Relaxed structures from a DFT study of interstitial H near the interface of amorphous HfO2 on amorphous Al2O3

They can include metastable forms and reference structures, such as a clean host or a free molecule. Learned potentials proposed many of the starting structures, and made any amorphous part.

A periodic cell (Al52HHf40O158, charge +1), relaxed in r2SCAN:
251
Lattice="11 0 0 0 11 0 0 0 23.3476" pbc="T T T"
O 0.769 4.499 0.133
Hf 0.076 6.514 0.225
Hf 1.098 9.455 0.32
O 2.409 0.119 0.486
Hf 4.7 2.375 0.452
O 9.697 3.089 0.508
O 3.765 5.438 0.499
O 7.164 7.274 0.657
Hf 8.177 1.888 0.802
Hf 4.287 9.992 0.784
O 1.753 7.578 1.148
O 10.117 8.261 1.135
Hf 8.178 8.914 1.073
H 6.476 10.737 1.051
O 4.417 7.866 1.258
O 8.544 10.984 1.452
O 7.519 4.968 1.579
O 6.266 9.958 1.598
O 1.011 1.924 1.67
Hf 5.369 5.832 1.835
O 4.323 1.246 1.989
O 5.094 3.798 1.969
O 10.248 5.68 2.017
Hf 0.097 3.771 2.147
O 0.914 9.804 2.356
O 7 1.731 2.562
O 3.478 9.959 2.588
Hf 2.362 0.738 2.77
O 1.673 4.384 3.037
Hf 2.929 8.02 3.029
O 8.373 9.03 3.135
Hf 10.733 8.242 3.158
Hf 8.428 5.254 3.338
O 3.926 6.302 3.284
Hf 7.426 10.931 3.439
O 9.559 3.48 3.518
O 6.6 6.452 3.474
Hf 5.284 2.64 3.67
O 1.255 7.119 3.694
O 3.49 1.83 4.161
O 9.413 6.959 4.175
O 7.106 3.955 4.338
O 1.264 0.863 4.447
O 8.996 0.569 4.481
O 4.505 4.248 4.602
Hf 2.586 5.198 4.599
O 6.306 9.739 4.641
Hf 7.435 7.93 4.721
O 3.202 8.592 4.899
O 10.787 9.128 4.944
O 6.496 1.524 5.11
Hf 8.416 2.526 5.082
Hf 10.798 0.081 5.498
O 1.913 3.538 5.574
Hf 5.688 5.563 5.656
O 7.724 6.059 5.758
O 5.739 7.598 5.848
O 1.28 6.06 6.047
Hf 4.615 9.292 6.012
O 4.188 0.275 6.075
Hf 2.641 1.647 6.121
O 10.017 5.08 6.136
Hf 10.477 7.181 6.114
O 10.286 2.078 6.188
O 8.564 8.639 6.184
O 3.777 5.918 6.424
O 1.424 0.012 6.833
O 8.074 3.169 6.926
O 4.358 2.816 6.997
Hf 0.62 4.129 7.01
Hf 5.66 1.231 7.196
O 0.878 8.208 7.32
O 9.911 10.606 7.408
O 7.74 0.808 7.501
O 6.247 5.016 7.528
Hf 8.392 5.108 7.503
Hf 7.928 9.822 7.6
Hf 2.517 6.961 7.66
O 5.888 10.106 7.662
O 1.59 2.43 7.833
O 3.672 8.706 7.82
O 9.53 6.947 7.864
Hf 9.432 1.788 8.101
O 10.052 3.802 8.422
O 1.483 5.328 8.397
Hf 0.645 9.935 8.384
O 3.859 0.779 8.643
Hf 4.882 4.017 8.656
O 6.006 2.336 8.935
O 4.115 5.893 9.294
O 10.986 0.812 9.373
O 8.399 9.251 9.393
Hf 4.272 9.917 9.414
O 8.361 5.474 9.549
Hf 2.211 1.656 9.613
O 3.169 3.515 9.676
O 2.124 10.344 9.755
O 2.21 7.31 9.905
Hf 9.418 7.328 9.885
O 10.985 8.679 9.926
O 8.847 2.172 10
O 5.792 8.443 9.998
Hf 2.17 5.236 10.29
O 5.846 10.931 10.407
Hf 9.573 4.046 10.529
O 0.773 3.788 10.556
O 5.612 3.972 10.788
Hf 5.618 1.874 10.889
Hf 4.546 7.123 10.861
O 10.519 6.042 11.013
Hf 7.236 9.599 11.076
O 3.724 1.5 11.23
O 3.637 8.941 11.223
Hf 10.183 0.835 11.304
Hf 1.52 8.882 11.358
O 8.363 7.859 11.503
O 1.286 1.444 11.581
O 8.232 0.268 11.775
O 3.201 5.95 11.995
O 6.134 6.475 12.028
O 10.162 2.691 12.119
O 8.238 4.42 12.055
Al 6.504 4.73 12.068
O 10.981 10.11 12.104
Al 0.871 3.171 12.224
Al 2.747 1.206 12.716
O 6.476 2.079 12.71
Al 10.737 6.265 12.775
O 1.109 7.443 12.825
Al 7.473 7.312 12.981
O 6.814 9.079 13.002
O 0.638 4.768 13.101
O 2.13 10.45 13.212
Al 8.121 1.319 13.341
O 2.248 2.905 13.354
O 4.264 0.626 13.617
O 9.059 6.323 13.566
Al 2.734 6.602 13.616
O 9.822 0.72 13.682
O 6.566 4.561 13.864
Al 0.339 10.66 13.872
Al 8.36 4.526 13.982
O 3.541 8.187 13.984
Al 5.626 1.534 14.193
Al 3.585 10.012 14.25
O 8.63 2.794 14.308
O 7.016 0.461 14.538
O 4.363 5.84 14.47
Al 1.521 4.093 14.67
O 6.74 7.283 14.739
Al 6.823 9.694 14.67
O 0.871 1.195 14.88
Al 10.226 2.107 14.913
Al 4.884 7.507 15.006
Al 5.365 4.581 15.135
O 1.945 5.843 15.064
O 10.82 9.624 15.207
O 10.836 3.8 15.346
O 5.169 9.485 15.304
O 5.217 2.758 15.423
O 8.22 9.162 15.615
O 8.42 5.187 15.798
O 3.101 10.841 15.764
Al 8.201 7.286 15.881
Al 2.198 1.358 16.025
O 2.413 3.207 15.977
O 9.974 7.061 16.205
O 9.666 1.2 16.328
Al 10.256 5.182 16.428
Al 9.315 10.403 16.352
Al 0.047 8.438 16.492
O 4.265 7.306 16.667
Al 2.313 6.268 16.798
O 5.842 4.888 16.875
Al 4.329 10.301 17.001
O 1.616 7.919 17.139
Al 5.524 2.362 17.191
Al 7.623 4.671 17.327
O 0.753 5.493 17.334
O 5.355 0.677 17.445
O 7.256 2.851 17.369
O 7.337 7.171 17.469
Al 8.531 1.657 17.56
O 10.339 9.676 17.631
O 8.013 10.983 17.604
O 2.519 1.558 17.733
Al 2.547 3.397 17.766
Al 5.587 7.604 17.789
O 9.61 4.402 17.949
O 3.201 5.169 17.915
O 5.471 9.309 18.016
O 2.935 10.078 18.187
O 4.428 3.156 18.426
Al 4.916 4.974 18.456
Al 6.778 10.323 18.641
Al 2.092 8.664 18.666
O 1.182 3.526 18.939
Al 0.183 5.019 18.999
O 9.135 2.074 19.134
O 7.615 5.147 19.064
Al 2.684 0.512 19.234
O 5.322 6.583 19.17
Al 10.681 10.378 19.224
Al 7.97 7.025 19.259
O 0.853 0.637 19.527
O 9.677 6.97 19.522
O 7.56 8.917 19.488
Al 8.825 3.869 19.581
O 0.682 9.006 19.69
O 1.089 6.264 19.941
O 3.058 7.908 19.898
O 6.687 0.457 20.101
Al 1.002 2.296 20.189
O 2.756 1.982 20.292
O 5.363 4.449 20.28
Al 3.983 3.208 20.372
Al 10.986 7.572 20.448
O 9.443 10.807 20.384
Al 8.254 1.307 20.519
O 10.283 4.242 20.538
O 3.793 10.649 20.524
Al 2.675 6.304 20.733
O 7.848 3.076 20.865
Al 5.723 6.114 20.976
O 7.247 7.026 21.007
O 2.978 4.532 21.087
Al 3.975 8.884 21.089
Al 7.217 8.77 21.201
Al 5.278 0.349 21.261
O 5.073 2.268 21.43
Al 6.389 3.526 21.636
O 5.627 9.4 21.615
O 4.31 6.983 21.694
O 0.478 2.402 21.899
Al 9.522 10.669 22.122
O 0.075 8.088 22.173
O 8.456 1.045 22.309
Al 10.384 3.865 22.331
O 6.388 5.137 22.423
O 1.935 6.333 22.393
O 8.387 9.334 22.424
O 9.452 5.543 22.717
O 3.035 8.949 22.709
Al 2.511 4.558 22.862
O 0.041 10.971 22.915
O 5.196 0.45 23.062
O 2.825 2.797 23.206
Al 1.351 1.549 23.271
O 6.643 2.774 23.295
Al 7.79 5.742 23.327
Al 3.299 7.137 23.329

A periodic cell (Al52HHf40O158, net moment 1 μB), relaxed in r2SCAN:
251
Lattice="11 0 0 0 11 0 0 0 23.3476" pbc="T T T"
Al 3.318 7.162 0.014
H 6.796 0.341 0.091
O 0.765 4.522 0.144
Hf 0.056 6.556 0.234
Hf 1.203 9.494 0.345
Hf 4.703 2.316 0.446
O 9.675 3.092 0.507
O 3.767 5.452 0.521
O 2.428 0.16 0.557
O 7.163 7.294 0.596
Hf 8.181 1.816 0.803
Hf 4.507 9.978 0.993
O 10.083 8.257 1.135
Hf 8.094 8.976 1.071
O 1.761 7.598 1.161
O 4.432 7.83 1.327
O 8.681 10.992 1.527
O 7.47 5 1.579
O 0.997 1.941 1.674
O 6.329 9.844 1.787
Hf 5.354 5.817 1.858
O 4.424 1.156 2.005
O 5.067 3.762 1.96
O 10.19 5.655 2.005
Hf 0.071 3.774 2.139
O 0.905 9.846 2.361
O 7.07 1.76 2.615
O 3.454 9.936 2.679
Hf 2.352 0.727 2.758
O 1.643 4.409 3.042
Hf 2.882 7.998 3.077
Hf 10.654 8.333 3.145
O 8.44 9.02 3.161
Hf 8.431 5.264 3.323
O 3.894 6.28 3.317
Hf 7.398 10.894 3.377
O 9.546 3.485 3.525
O 6.589 6.458 3.492
Hf 5.293 2.625 3.664
O 1.167 7.176 3.698
O 3.48 1.829 4.133
O 9.416 6.955 4.18
O 7.088 3.965 4.332
O 1.256 0.857 4.44
O 8.964 0.555 4.503
O 4.507 4.226 4.602
Hf 2.598 5.152 4.602
Hf 7.454 7.927 4.73
O 6.351 9.744 4.715
Hf 8.393 2.513 5.049
O 3.196 8.508 4.969
O 10.767 9.157 4.971
O 6.452 1.554 5.147
Hf 10.769 0.104 5.487
O 1.897 3.509 5.565
Hf 5.709 5.548 5.638
O 7.74 6.045 5.751
O 5.747 7.579 5.86
O 1.32 6.05 6.04
Hf 4.631 9.277 6.016
O 4.172 0.257 6.066
Hf 2.626 1.627 6.099
O 10.046 5.081 6.12
Hf 10.52 7.177 6.081
O 10.287 2.087 6.182
O 8.573 8.605 6.215
O 3.806 5.851 6.467
O 1.415 0.017 6.828
O 8.094 3.173 6.904
O 4.333 2.809 6.985
Hf 0.627 4.126 7.008
Hf 5.646 1.233 7.177
O 0.908 8.206 7.309
O 9.899 10.62 7.408
O 7.724 0.819 7.502
O 6.269 5.005 7.518
Hf 8.415 5.109 7.482
Hf 2.547 6.952 7.648
Hf 7.919 9.831 7.578
O 5.876 10.111 7.672
O 1.594 2.428 7.829
O 3.693 8.694 7.834
O 9.585 6.923 7.852
Hf 9.419 1.796 8.08
O 10.06 3.806 8.415
O 1.486 5.336 8.397
Hf 0.643 9.932 8.361
O 3.856 0.783 8.644
Hf 4.863 4.031 8.608
O 5.991 2.358 8.91
O 4.108 5.902 9.286
O 10.988 0.819 9.364
O 8.389 9.24 9.367
Hf 4.277 9.927 9.411
O 8.366 5.481 9.535
Hf 2.208 1.656 9.603
O 3.171 3.517 9.677
O 2.12 10.34 9.742
O 2.217 7.314 9.92
Hf 9.424 7.329 9.861
O 10.985 8.682 9.913
O 8.845 2.181 9.987
O 5.791 8.451 10.002
Hf 2.171 5.237 10.287
O 5.855 10.946 10.401
O 0.771 3.792 10.55
Hf 9.574 4.051 10.513
O 5.61 3.989 10.774
Hf 5.606 1.896 10.863
Hf 4.536 7.132 10.853
O 10.524 6.048 11.002
Hf 7.241 9.603 11.059
O 3.721 1.497 11.228
O 3.638 8.953 11.224
Hf 10.187 0.84 11.285
Hf 1.521 8.885 11.343
O 8.368 7.865 11.489
O 1.283 1.45 11.576
O 8.241 0.27 11.759
O 8.241 4.431 12.039
Al 6.507 4.746 12.046
O 3.206 5.95 11.999
O 6.134 6.49 12.016
O 10.158 2.693 12.107
O 10.979 10.114 12.091
Al 0.866 3.175 12.216
Al 2.745 1.212 12.712
O 6.473 2.082 12.687
Al 10.74 6.272 12.763
O 1.112 7.447 12.821
Al 7.476 7.323 12.966
O 6.821 9.089 12.989
O 0.632 4.77 13.094
O 2.13 10.456 13.197
Al 8.122 1.328 13.318
O 2.246 2.913 13.345
O 4.254 0.642 13.628
O 9.062 6.331 13.554
Al 2.739 6.609 13.617
O 9.82 0.723 13.675
O 6.572 4.584 13.842
Al 0.34 10.665 13.856
Al 8.362 4.536 13.962
O 3.537 8.196 13.987
Al 5.627 1.547 14.182
Al 3.578 10.019 14.244
O 8.63 2.803 14.289
O 7.02 0.473 14.519
O 4.364 5.864 14.475
Al 1.522 4.088 14.663
O 6.747 7.292 14.729
Al 6.83 9.708 14.655
O 0.871 1.199 14.866
Al 10.223 2.11 14.9
Al 4.891 7.529 15.009
Al 5.378 4.608 15.119
O 1.942 5.839 15.06
O 10.83 9.623 15.19
O 10.836 3.799 15.338
O 5.176 9.498 15.288
O 5.223 2.797 15.384
O 8.228 9.167 15.596
O 8.421 5.192 15.782
O 3.074 10.816 15.76
Al 8.21 7.287 15.866
Al 2.195 1.348 16.021
O 2.409 3.202 15.974
O 9.985 7.064 16.188
O 9.661 1.202 16.312
Al 9.326 10.404 16.33
Al 10.249 5.174 16.421
Al 0.062 8.44 16.481
O 4.309 7.344 16.675
Al 2.279 6.252 16.798
O 5.85 4.888 16.868
Al 4.349 10.305 16.983
O 1.63 7.915 17.135
Al 5.514 2.398 17.154
O 5.307 0.725 17.333
Al 7.636 4.662 17.319
O 0.731 5.495 17.342
O 7.256 2.848 17.354
Al 8.525 1.652 17.549
O 7.366 7.168 17.466
O 10.352 9.68 17.609
O 8.019 10.974 17.587
O 2.49 1.552 17.731
Al 2.54 3.391 17.768
Al 5.623 7.626 17.798
O 9.59 4.38 17.925
O 3.198 5.178 17.892
O 5.53 9.342 18.015
O 2.961 10.069 18.178
O 4.415 3.168 18.406
Al 4.91 4.987 18.446
Al 2.131 8.652 18.668
Al 6.876 10.26 18.681
O 1.175 3.542 18.943
Al 0.162 5.045 19.019
O 9.155 2.056 19.117
O 7.62 5.135 19.058
Al 2.692 0.507 19.228
O 5.334 6.593 19.165
Al 10.708 10.37 19.203
Al 8.017 6.983 19.255
O 0.865 0.632 19.537
O 9.738 6.883 19.49
O 7.658 8.869 19.488
Al 8.823 3.846 19.572
O 0.694 8.986 19.656
O 3.074 7.919 19.933
O 1.128 6.254 19.951
O 6.724 0.435 20.087
Al 1.011 2.303 20.192
O 2.765 1.99 20.274
O 5.357 4.452 20.262
Al 3.987 3.216 20.375
Al 0.016 7.558 20.442
O 9.46 10.767 20.351
Al 8.292 1.29 20.511
O 10.268 4.231 20.538
O 3.785 10.641 20.51
O 7.827 3.046 20.827
Al 2.7 6.312 20.769
Al 5.74 6.108 20.973
O 7.283 6.999 20.993
O 2.99 4.534 21.114
Al 3.994 8.892 21.135
Al 5.277 0.325 21.218
Al 7.27 8.741 21.202
O 5.085 2.249 21.399
O 5.679 9.394 21.528
Al 6.394 3.504 21.635
O 4.339 6.979 21.712
O 0.505 2.425 21.905
Al 9.598 10.642 22.093
O 0.077 8.093 22.153
O 8.612 1.078 22.271
Al 10.383 3.871 22.346
O 6.408 5.116 22.399
O 1.952 6.357 22.416
O 8.413 9.354 22.419
O 9.453 5.551 22.713
O 3.126 8.973 22.776
Al 2.513 4.571 22.89
O 0.127 10.959 22.861
O 5.075 0.396 23
O 2.839 2.808 23.23
Al 1.361 1.551 23.281
O 6.63 2.743 23.291
Al 7.787 5.751 23.321

A periodic cell (Al52HHf40O158, net moment 1 μB), relaxed in r2SCAN:
251
Lattice="11 0 0 0 11 0 0 0 23.3476" pbc="T T T"
O 0.686 4.486 0.088
Hf 0.003 6.543 0.19
O 3.701 5.225 0.406
Hf 1.333 9.426 0.363
O 2.547 0.149 0.538
O 9.619 3.042 0.52
Hf 4.579 3.273 0.64
O 7.004 7.295 0.577
Hf 8.116 1.817 0.798
Hf 4.394 9.922 0.879
O 1.744 7.434 1.08
Hf 8.022 8.972 1.14
O 4.378 7.822 1.209
O 10.021 8.198 1.172
O 7.603 5.091 1.51
O 8.584 10.996 1.491
O 1.059 1.943 1.631
O 6.269 9.838 1.811
O 4.304 1.852 1.934
O 10.29 5.665 2.028
Hf 5.523 6.211 1.976
Hf 0.154 3.758 2.121
O 5.282 4.232 2.21
O 1.086 9.624 2.408
O 7.044 1.802 2.624
O 3.714 10.234 2.738
Hf 2.555 0.928 2.767
O 1.74 4.382 3.02
Hf 2.839 8.244 2.964
Hf 10.706 8.222 3.143
Hf 8.527 5.276 3.244
O 8.43 9.057 3.194
O 3.942 6.51 3.327
Hf 7.376 10.93 3.401
O 9.62 3.497 3.494
O 6.75 6.591 3.474
Hf 5.363 2.796 3.734
O 1.275 7.127 3.696
O 3.608 1.919 4.238
O 9.428 6.949 4.221
O 7.194 4.06 4.337
O 1.33 0.931 4.396
O 8.984 0.606 4.475
Hf 2.595 5.345 4.552
O 4.522 4.376 4.672
Hf 7.498 8 4.81
O 6.438 9.845 4.844
O 3.169 8.751 4.872
O 10.794 9.17 4.922
Hf 8.452 2.57 5.051
O 6.474 1.673 5.175
Hf 10.834 0.132 5.428
O 1.953 3.63 5.569
Hf 5.676 5.644 5.77
O 5.707 7.667 5.788
O 7.69 6.18 5.91
Hf 4.585 9.354 6.016
O 4.186 0.334 6.123
Hf 2.65 1.724 6.123
O 10.019 5.108 6.124
O 1.29 6.115 6.065
Hf 10.491 7.216 6.124
O 10.319 2.13 6.155
O 8.656 8.639 6.275
O 3.775 6.021 6.473
O 1.425 0.069 6.809
O 8.11 3.206 6.917
O 4.347 2.869 7.045
Hf 0.636 4.178 6.985
Hf 5.669 1.288 7.2
O 0.886 8.264 7.32
O 9.915 10.682 7.375
O 7.74 0.865 7.512
Hf 8.41 5.132 7.522
O 6.239 5.03 7.604
Hf 7.921 9.887 7.588
Hf 2.5 7.007 7.697
O 5.877 10.162 7.716
O 1.594 2.478 7.835
O 3.668 8.749 7.824
O 9.613 6.914 7.902
Hf 9.452 1.829 8.063
O 10.074 3.833 8.424
O 1.481 5.356 8.413
Hf 0.639 9.994 8.355
O 3.852 0.826 8.69
Hf 4.869 4.033 8.707
O 6.008 2.355 8.965
O 4.093 5.916 9.324
O 0 0.848 9.365
O 8.388 9.271 9.372
Hf 4.268 9.954 9.417
Hf 2.193 1.688 9.621
O 8.367 5.49 9.571
O 3.149 3.542 9.722
O 2.115 10.36 9.752
O 2.198 7.339 9.933
Hf 9.444 7.349 9.883
O 10.98 8.719 9.905
O 8.866 2.182 9.981
O 5.783 8.453 10.006
Hf 2.135 5.255 10.31
Hf 9.575 4.048 10.515
O 5.83 10.935 10.451
O 0.761 3.773 10.557
O 5.59 3.979 10.814
Hf 5.588 1.876 10.904
Hf 4.526 7.147 10.877
O 10.555 6.055 11.003
Hf 7.231 9.593 11.066
O 3.632 8.968 11.236
Hf 10.168 0.841 11.284
O 3.698 1.509 11.256
Hf 1.513 8.902 11.348
O 8.373 7.867 11.502
O 1.263 1.434 11.591
O 8.222 0.271 11.758
O 8.235 4.414 12.046
O 3.193 5.952 12.008
O 6.133 6.491 12.024
O 10.144 2.682 12.124
Al 6.505 4.751 12.057
O 10.951 10.105 12.092
Al 0.851 3.158 12.224
Al 2.721 1.19 12.725
O 6.453 2.052 12.719
Al 10.739 6.266 12.773
O 1.104 7.447 12.837
Al 7.478 7.313 12.976
O 6.82 9.072 13.003
O 0.626 4.759 13.092
O 2.109 10.422 13.186
Al 8.098 1.297 13.332
O 2.224 2.889 13.357
O 4.229 0.61 13.643
O 9.057 6.313 13.56
Al 2.722 6.59 13.626
O 9.794 0.691 13.684
O 6.567 4.575 13.844
Al 0.315 10.636 13.852
Al 8.355 4.501 13.959
O 3.532 8.166 13.998
Al 5.606 1.504 14.207
Al 3.555 9.982 14.239
O 8.606 2.769 14.301
O 7.007 0.436 14.537
O 4.351 5.839 14.491
Al 1.508 4.047 14.662
O 6.739 7.261 14.738
Al 6.825 9.673 14.674
O 0.85 1.155 14.867
Al 10.198 2.066 14.907
Al 4.887 7.5 15.024
Al 5.374 4.585 15.117
O 1.927 5.795 15.058
O 10.808 9.589 15.191
O 10.817 3.754 15.32
O 5.169 9.46 15.298
O 5.205 2.787 15.367
O 8.221 9.116 15.611
O 8.402 5.144 15.781
O 3.039 10.745 15.756
Al 8.202 7.231 15.871
Al 2.182 1.287 16.017
O 2.385 3.153 15.973
O 9.977 7.008 16.177
O 9.63 1.153 16.321
Al 9.336 10.349 16.33
Al 10.219 5.111 16.407
Al 0.048 8.385 16.462
O 4.341 7.316 16.698
Al 2.228 6.18 16.795
O 5.849 4.832 16.878
Al 4.364 10.24 16.963
Al 5.486 2.363 17.126
O 1.616 7.853 17.096
O 5.262 0.698 17.227
Al 7.637 4.588 17.329
O 0.695 5.42 17.327
O 7.232 2.777 17.369
O 7.386 7.087 17.488
Al 8.488 1.567 17.568
O 10.349 9.609 17.617
O 8.041 10.872 17.618
O 2.457 1.495 17.725
Al 2.497 3.336 17.761
Al 5.648 7.573 17.818
O 9.548 4.298 17.909
O 3.174 5.144 17.894
O 5.58 9.298 18.032
O 2.97 10.004 18.152
O 4.37 3.12 18.372
Al 4.889 4.934 18.431
Al 2.131 8.586 18.619
Al 6.98 10.087 18.733
O 1.124 3.474 18.923
Al 0.118 4.994 19.009
O 9.121 1.97 19.141
O 7.611 5.031 19.094
Al 2.667 0.436 19.207
O 5.389 6.517 19.184
Al 10.703 10.287 19.223
Al 8.018 6.845 19.287
O 0.84 0.562 19.514
O 9.743 6.756 19.477
Al 8.817 3.748 19.589
O 7.7 8.684 19.567
O 0.713 8.908 19.64
O 3.116 7.817 19.825
O 1.126 6.209 19.871
O 6.802 0.288 20.068
Al 0.977 2.233 20.175
O 5.359 4.351 20.242
O 2.722 1.905 20.267
Al 3.982 3.091 20.296
Al 0.013 7.485 20.416
O 9.498 10.683 20.429
O 10.252 4.188 20.528
O 3.776 10.559 20.469
Al 8.318 1.173 20.558
Al 2.704 6.236 20.657
O 7.9 2.963 20.938
O 2.963 4.455 20.964
Al 5.707 5.98 20.983
Al 3.982 8.801 21.044
Al 5.302 0.218 21.107
O 5.16 2.065 21.132
O 7.296 6.827 21.147
Al 7.269 8.601 21.282
O 5.661 9.248 21.414
Al 6.351 3.333 21.564
O 4.303 6.848 21.678
O 0.454 2.369 21.886
O 10.996 8.038 22.112
Al 9.622 10.549 22.189
O 8.513 0.934 22.339
Al 10.305 3.816 22.338
O 1.907 6.273 22.294
O 6.293 4.924 22.444
O 8.387 9.273 22.482
O 3.091 8.868 22.628
Al 2.349 4.504 22.686
O 9.395 5.505 22.688
O 5.34 0.223 22.91
O 0.174 10.922 22.929
O 2.8 2.806 23.104
H 5.692 1.092 23.203
Al 1.407 1.497 23.244
Al 7.707 5.78 23.187
O 6.389 2.547 23.303
Al 3.257 7.03 23.292
